Relaxed structures: I4/mmm TiAl3(101) on Cmce LaOS(110)

5 cells of TiAl3(101) on 2 of LaOS(110), with [1-3-1] along [1-10]; the film is strained by −1.9% and −2.2% in the plane and +1.1% along its normal. The learned potential PET-MAD placed the film on the substrate, for up to three pairs of terminations. DFT then relaxed up to 6 Å on each side of the interface, with the rest of the substrate held and the rest of the film rigid, and the same atoms of each slab alone.

The interface (60 Al, 28 La, 28 O, 28 S and 20 Ti atoms), relaxed in r2SCAN+rVV10:
164
Lattice="0 7.23 0 -11.8452 0 0 0 0 46.08" pbc="T T F"
S -8.017 0.259 6.783
S -2.094 0.259 6.783
La -11.835 5.305 7.12
La -5.913 5.305 7.12
O -10.489 3.751 7.844
O -7.3 3.823 7.777
O -4.566 3.751 7.844
O -1.377 3.823 7.777
S -9.521 7.078 8.209
S -3.599 7.078 8.209
La -5.96 2.023 8.547
La -0.038 2.023 8.547
La -8.891 4.139 9.458
La -2.968 4.139 9.458
S -6.635 6.43 9.711
S -0.712 6.43 9.711
O -7.408 2.459 10.335
O -1.486 2.459 10.335
O -10.376 2.421 10.405
O -4.453 2.421 10.405
S -11.066 5.774 11.048
S -5.143 5.774 11.048
La -8.893 0.781 11.233
La -2.97 0.781 11.233
La -5.923 2.924 12.19
La 0 2.924 12.19
S -8.143 5.163 12.385
S -2.221 5.163 12.385
O -7.403 1.258 13.03
O -1.481 1.258 13.03
O -10.364 1.231 13.089
O -4.442 1.231 13.089
S -9.624 4.556 13.734
S -3.702 4.556 13.734
La -5.923 6.795 13.93
La 0 6.795 13.93
La -8.884 1.709 14.893
La -2.961 1.709 14.893
S -6.663 3.948 15.088
S -0.741 3.948 15.088
O -7.403 0.043 15.733
O -1.481 0.043 15.733
O -10.364 0.016 15.793
O -4.442 0.016 15.793
S -11.104 3.342 16.437
S -5.182 3.342 16.437
La -8.884 5.58 16.633
La -2.961 5.58 16.633
La -5.923 0.494 17.596
La 0 0.494 17.596
S -8.143 2.733 17.792
S -2.221 2.733 17.792
O -7.403 6.058 18.437
O -1.481 6.058 18.437
O -10.364 6.032 18.496
O -4.442 6.032 18.496
S -9.624 2.127 19.141
S -3.702 2.127 19.141
La -5.923 4.365 19.336
La 0 4.365 19.336
La -8.878 6.481 20.317
La -2.95 6.525 20.314
S -6.785 1.542 20.49
S -0.64 1.489 20.534
O -7.415 4.906 21.117
O -4.469 4.828 21.153
O -1.489 4.785 21.15
O -10.404 4.729 21.323
S -5.156 0.984 21.717
S -11.024 0.746 21.862
La -3.035 3.108 21.894
La -8.869 3.119 22.151
La -5.895 5.5 22.955
S -2.681 0.222 23.146
La -0.096 5.09 23.058
S -8.091 0.338 23.587
O -7.239 3.734 23.613
O -1.677 3.454 23.855
O -4.302 3.86 23.889
O -10.551 3.175 24.11
La -0.49 1.497 24.383
La -5.94 2.161 24.389
Al -2.957 3.974 25.098
S -10.312 5.955 25.558
S -5.027 6.816 25.607
Al -8.284 0.03 25.925
Al -10.074 3.202 25.852
Al -1.035 5.86 26.226
Al -3.366 1.276 26.295
Al -8.107 4.691 27.046
Al -10.731 0.542 27.128
Al -0.962 3.205 27.186
Al -3.493 5.99 27.162
Al -5.87 1.896 27.424
Ti -6.224 6.477 27.801
Ti -8.509 2.095 27.863
Ti -3.705 3.419 27.887
Ti -10.873 4.976 27.922
Ti -1.427 0.607 28.004
Al -8.854 6.667 28.806
Al -4.056 0.799 28.919
Al -6.47 3.844 28.892
Al -1.669 5.167 28.888
Al -11.154 2.34 28.962
Al -9.102 4.015 29.701
Al -4.412 5.416 29.679
Al -11.469 6.883 29.734
Al -6.801 1.08 29.775
Al -1.997 2.526 29.762
Al -9.391 1.349 30.631
Al -4.678 2.78 30.6
Al -7.051 5.711 30.633
Al -2.282 7.109 30.636
Al -11.764 4.252 30.653
Ti -4.964 0.132 31.507
Ti -0.215 1.586 31.523
Ti -7.333 3.054 31.508
Ti -2.607 4.476 31.491
Ti -9.695 5.935 31.504
Al -7.622 0.394 32.396
Al -2.884 1.84 32.396
Al -9.991 3.286 32.396
Al -5.253 4.732 32.396
Al -0.515 6.178 32.396
Al -10.29 0.629 33.283
Al -5.551 2.075 33.283
Al -0.813 3.521 33.283
Al -7.92 4.967 33.283
Al -3.182 6.413 33.283
Al -1.109 0.872 34.17
Al -8.216 2.318 34.17
Al -3.478 3.764 34.17
Al -10.585 5.21 34.17
Al -5.848 6.656 34.17
Ti -3.767 1.12 35.026
Ti -10.874 2.566 35.026
Ti -6.136 4.012 35.026
Ti -1.398 5.458 35.026
Ti -8.505 6.904 35.026
Al -6.429 1.363 35.918
Al -1.691 2.809 35.918
Al -8.798 4.255 35.918
Al -4.06 5.702 35.918
Al -11.167 7.147 35.918
Al -1.991 0.153 36.788
Al -9.098 1.599 36.788
Al -4.36 3.046 36.788
Al -11.467 4.492 36.788
Al -6.729 5.938 36.788
Al -4.659 0.393 37.707
Al -11.766 1.839 37.707
Al -7.028 3.285 37.707
Al -2.29 4.731 37.707
Al -9.397 6.177 37.707
Ti -7.311 0.645 38.566
Ti -2.573 2.091 38.566
Ti -9.68 3.537 38.566
Ti -4.942 4.983 38.566
Ti -0.204 6.429 38.566
Al -9.921 0.928 39.388
Al -5.184 2.373 39.388
Al -0.445 3.82 39.388
Al -7.553 5.266 39.388
Al -2.814 6.712 39.388

The strained slab of I4/mmm TiAl3(101) alone (60 Al and 20 Ti atoms), relaxed in r2SCAN+rVV10:
80
Lattice="0 7.23 0 -11.8452 0 0 0 0 26.88" pbc="T T F"
Al -3.504 1.319 6.898
Al -10.611 2.765 6.898
Al -5.873 4.212 6.898
Al -1.135 5.657 6.898
Al -8.242 7.104 6.898
Al -10.715 0.264 7.63
Al -5.977 1.71 7.63
Al -1.239 3.156 7.63
Al -8.346 4.602 7.63
Al -3.608 6.048 7.63
Ti -1.46 0.571 8.506
Ti -8.568 2.017 8.506
Ti -3.829 3.463 8.506
Ti -10.937 4.909 8.506
Ti -6.199 6.355 8.506
Al -4.133 0.809 9.438
Al -11.24 2.255 9.438
Al -6.502 3.701 9.438
Al -1.764 5.147 9.438
Al -8.871 6.593 9.438
Al -6.795 1.049 10.29
Al -2.057 2.495 10.29
Al -9.164 3.941 10.29
Al -4.426 5.387 10.29
Al -11.533 6.833 10.29
Al -9.442 1.308 11.181
Al -4.704 2.753 11.181
Al -11.811 4.199 11.181
Al -7.072 5.646 11.181
Al -2.334 7.091 11.181
Ti -5 0.102 12.063
Ti -0.262 1.548 12.063
Ti -7.369 2.994 12.063
Ti -2.631 4.44 12.063
Ti -9.738 5.886 12.063
Al -7.661 0.349 12.95
Al -2.923 1.795 12.95
Al -10.03 3.241 12.95
Al -5.292 4.687 12.95
Al -0.554 6.133 12.95
Al -10.329 0.584 13.838
Al -5.591 2.03 13.838
Al -0.853 3.476 13.838
Al -7.96 4.922 13.838
Al -3.222 6.368 13.838
Al -1.149 0.827 14.724
Al -8.256 2.273 14.724
Al -3.518 3.719 14.724
Al -10.625 5.165 14.724
Al -5.887 6.611 14.724
Ti -3.806 1.075 15.581
Ti -10.913 2.521 15.581
Ti -6.175 3.967 15.581
Ti -1.437 5.413 15.581
Ti -8.544 6.859 15.581
Al -6.468 1.318 16.472
Al -1.73 2.764 16.472
Al -8.837 4.21 16.472
Al -4.099 5.656 16.472
Al -11.206 7.102 16.472
Al -2.031 0.108 17.342
Al -9.138 1.554 17.342
Al -4.4 3 17.342
Al -11.507 4.446 17.342
Al -6.769 5.892 17.342
Al -4.698 0.348 18.261
Al -11.805 1.794 18.261
Al -7.067 3.24 18.261
Al -2.329 4.686 18.261
Al -9.436 6.132 18.261
Ti -7.35 0.6 19.121
Ti -2.612 2.046 19.121
Ti -9.719 3.492 19.121
Ti -4.981 4.938 19.121
Ti -0.243 6.384 19.121
Al -9.961 0.882 19.943
Al -5.223 2.328 19.943
Al -0.485 3.774 19.943
Al -7.592 5.22 19.943
Al -2.854 6.666 19.943

The interface (60 Al, 28 La, 28 O, 28 S and 20 Ti atoms), relaxed in r2SCAN+rVV10:
164
Lattice="0 7.23 0 -11.8452 0 0 0 0 46.08" pbc="T T F"
S -8.017 0.259 6.651
S -2.094 0.259 6.651
La -11.835 5.305 6.989
La -5.913 5.305 6.989
O -7.3 3.823 7.646
O -1.377 3.823 7.646
O -10.489 3.751 7.713
O -4.566 3.751 7.713
S -9.521 7.078 8.078
S -3.599 7.078 8.078
La -5.96 2.023 8.416
La -0.038 2.023 8.416
La -8.891 4.139 9.327
La -2.968 4.139 9.327
S -6.635 6.43 9.58
S -0.712 6.43 9.58
O -7.408 2.459 10.204
O -1.486 2.459 10.204
O -10.376 2.421 10.274
O -4.453 2.421 10.274
S -11.066 5.774 10.917
S -5.143 5.774 10.917
La -8.893 0.781 11.101
La -2.97 0.781 11.101
La -5.923 2.924 12.059
La 0 2.924 12.059
S -8.143 5.163 12.254
S -2.221 5.163 12.254
O -7.403 1.258 12.899
O -1.481 1.258 12.899
O -10.364 1.231 12.958
O -4.442 1.231 12.958
S -9.624 4.556 13.603
S -3.702 4.556 13.603
La -5.923 6.795 13.798
La 0 6.795 13.798
La -8.884 1.709 14.762
La -2.961 1.709 14.762
S -6.663 3.948 14.957
S -0.741 3.948 14.957
O -7.403 0.043 15.602
O -1.481 0.043 15.602
O -10.364 0.016 15.661
O -4.442 0.016 15.661
S -11.104 3.342 16.306
S -5.182 3.342 16.306
La -8.884 5.58 16.502
La -2.961 5.58 16.502
La -5.923 0.494 17.465
La 0 0.494 17.465
S -8.143 2.733 17.661
S -2.221 2.733 17.661
O -7.403 6.058 18.306
O -1.481 6.058 18.306
O -10.364 6.032 18.365
O -4.442 6.032 18.365
S -9.624 2.127 19.01
S -3.702 2.127 19.01
La -5.923 4.365 19.205
La 0 4.365 19.205
La -8.886 6.512 20.157
La -2.956 6.513 20.209
S -0.543 1.487 20.4
S -6.74 1.455 20.482
O -4.447 4.797 21.011
O -7.429 4.856 21.024
O -1.458 4.883 20.975
O -10.389 4.864 21.108
S -5.138 0.776 21.687
S -10.94 0.94 21.833
La -2.958 3.079 21.894
La -8.925 3.196 21.856
La -0.116 5.456 22.84
La -5.87 5.186 22.879
S -2.368 0.322 23.154
O -4.61 3.379 23.453
O -1.327 3.661 23.491
O -7.453 3.427 23.695
O -10.169 3.562 23.96
S -8.038 6.994 24.051
La -5.759 1.794 24.431
La -0.209 2.105 24.432
Al -8.691 3.553 25.012
S -4.417 5.59 25.637
S -11.362 6.701 25.619
Al -8.051 0.164 26.355
Al -3.113 1.321 26.618
Al -5.933 4.239 26.684
Al -1.134 5.598 26.748
Ti -3.155 4.029 27.313
Ti -10.203 5.423 27.402
Ti -5.376 6.857 27.438
Ti -0.615 0.936 27.544
Ti -7.911 2.663 27.467
Al -5.087 2.286 28.221
Al -0.319 3.623 28.225
Al -9.797 0.862 28.343
Al -7.591 5.366 28.275
Al -2.761 6.663 28.421
Al -7.149 0.698 29.202
Al -2.449 2.089 29.193
Al -9.601 3.554 29.244
Al -4.851 4.942 29.211
Al -0.057 6.335 29.267
Al -4.537 0.401 30.111
Al -11.636 1.806 30.105
Al -6.898 3.314 30.055
Al -2.151 4.679 30.07
Al -9.277 6.186 30.134
Ti -1.867 0.133 30.976
Ti -8.966 1.597 30.977
Ti -4.237 3.027 30.994
Ti -11.347 4.456 31.013
Ti -6.608 5.941 30.977
Al -6.315 1.357 31.851
Al -1.575 2.782 31.863
Al -8.671 4.233 31.869
Al -3.937 5.67 31.854
Al -11.047 7.121 31.884
Al -3.65 1.098 32.753
Al -10.757 2.544 32.753
Al -6.019 3.99 32.753
Al -1.281 5.436 32.753
Al -8.388 6.882 32.753
Al -0.985 0.855 33.639
Al -8.092 2.301 33.639
Al -3.354 3.747 33.639
Al -10.461 5.193 33.639
Al -5.723 6.639 33.639
Ti -10.166 0.615 34.514
Ti -5.428 2.061 34.514
Ti -0.69 3.506 34.514
Ti -7.797 4.952 34.514
Ti -3.059 6.399 34.514
Al -7.507 0.367 35.386
Al -2.769 1.813 35.386
Al -9.876 3.259 35.386
Al -5.138 4.705 35.386
Al -0.4 6.151 35.386
Al -4.848 0.123 36.259
Al -0.11 1.569 36.259
Al -7.217 3.015 36.259
Al -2.479 4.461 36.259
Al -9.586 5.907 36.259
Al -9.297 1.321 37.127
Al -4.559 2.767 37.127
Al -11.666 4.213 37.127
Al -6.928 5.659 37.127
Al -2.19 7.105 37.127
Ti -6.633 1.081 38.031
Ti -1.895 2.527 38.031
Ti -9.002 3.973 38.031
Ti -4.264 5.419 38.031
Ti -11.371 6.865 38.031
Al -4.041 0.777 38.902
Al -11.148 2.223 38.902
Al -6.41 3.669 38.902
Al -1.672 5.115 38.902
Al -8.779 6.561 38.902
Al -1.542 0.405 39.658
Al -8.649 1.851 39.658
Al -3.911 3.297 39.658
Al -11.018 4.743 39.658
Al -6.28 6.189 39.658

The strained slab of I4/mmm TiAl3(101) alone (60 Al and 20 Ti atoms), relaxed in r2SCAN+rVV10:
80
Lattice="0 7.23 0 -11.8452 0 0 0 0 26.88" pbc="T T F"
Al -7.737 0.001 6.886
Al -2.997 1.447 6.886
Al -10.105 2.895 6.886
Al -5.369 4.343 6.886
Al -0.632 5.788 6.886
Ti -0.379 1.175 7.67
Ti -7.486 2.62 7.669
Ti -2.749 4.066 7.668
Ti -9.857 5.514 7.669
Ti -5.118 6.96 7.67
Al -9.541 0.937 8.585
Al -4.802 2.383 8.584
Al -0.064 3.829 8.584
Al -7.172 5.275 8.585
Al -2.434 6.721 8.586
Al -6.885 0.698 9.475
Al -2.146 2.144 9.474
Al -9.253 3.59 9.474
Al -4.515 5.037 9.474
Al -11.623 6.482 9.475
Al -4.22 0.453 10.375
Al -11.327 1.899 10.375
Al -6.589 3.344 10.374
Al -1.851 4.79 10.374
Al -8.958 6.237 10.375
Ti -1.557 0.211 11.265
Ti -8.664 1.657 11.265
Ti -3.926 3.103 11.264
Ti -11.033 4.549 11.265
Ti -6.295 5.995 11.265
Al -6 1.411 12.147
Al -1.262 2.857 12.147
Al -8.369 4.303 12.147
Al -3.631 5.749 12.147
Al -10.738 7.195 12.147
Al -3.341 1.166 13.035
Al -10.448 2.612 13.035
Al -5.71 4.058 13.035
Al -0.972 5.504 13.035
Al -8.079 6.95 13.035
Al -0.676 0.923 13.921
Al -7.783 2.369 13.921
Al -3.045 3.815 13.921
Al -10.152 5.261 13.921
Al -5.414 6.707 13.921
Ti -9.857 0.683 14.796
Ti -5.119 2.129 14.796
Ti -0.381 3.575 14.796
Ti -7.488 5.021 14.796
Ti -2.75 6.467 14.796
Al -7.198 0.435 15.668
Al -2.46 1.881 15.668
Al -9.567 3.327 15.668
Al -4.829 4.773 15.668
Al -0.091 6.219 15.668
Al -4.54 0.192 16.542
Al -11.647 1.637 16.542
Al -6.909 3.083 16.542
Al -2.171 4.529 16.542
Al -9.278 5.976 16.542
Al -8.989 1.389 17.409
Al -4.251 2.836 17.409
Al -11.358 4.282 17.409
Al -6.62 5.728 17.409
Al -1.881 7.173 17.409
Ti -6.324 1.149 18.313
Ti -1.586 2.595 18.313
Ti -8.693 4.041 18.313
Ti -3.955 5.487 18.313
Ti -11.062 6.933 18.313
Al -3.732 0.845 19.184
Al -10.839 2.291 19.184
Al -6.101 3.737 19.184
Al -1.363 5.183 19.184
Al -8.47 6.629 19.184
Al -1.233 0.473 19.94
Al -8.34 1.919 19.94
Al -3.602 3.365 19.94
Al -10.709 4.811 19.94
Al -5.971 6.257 19.94
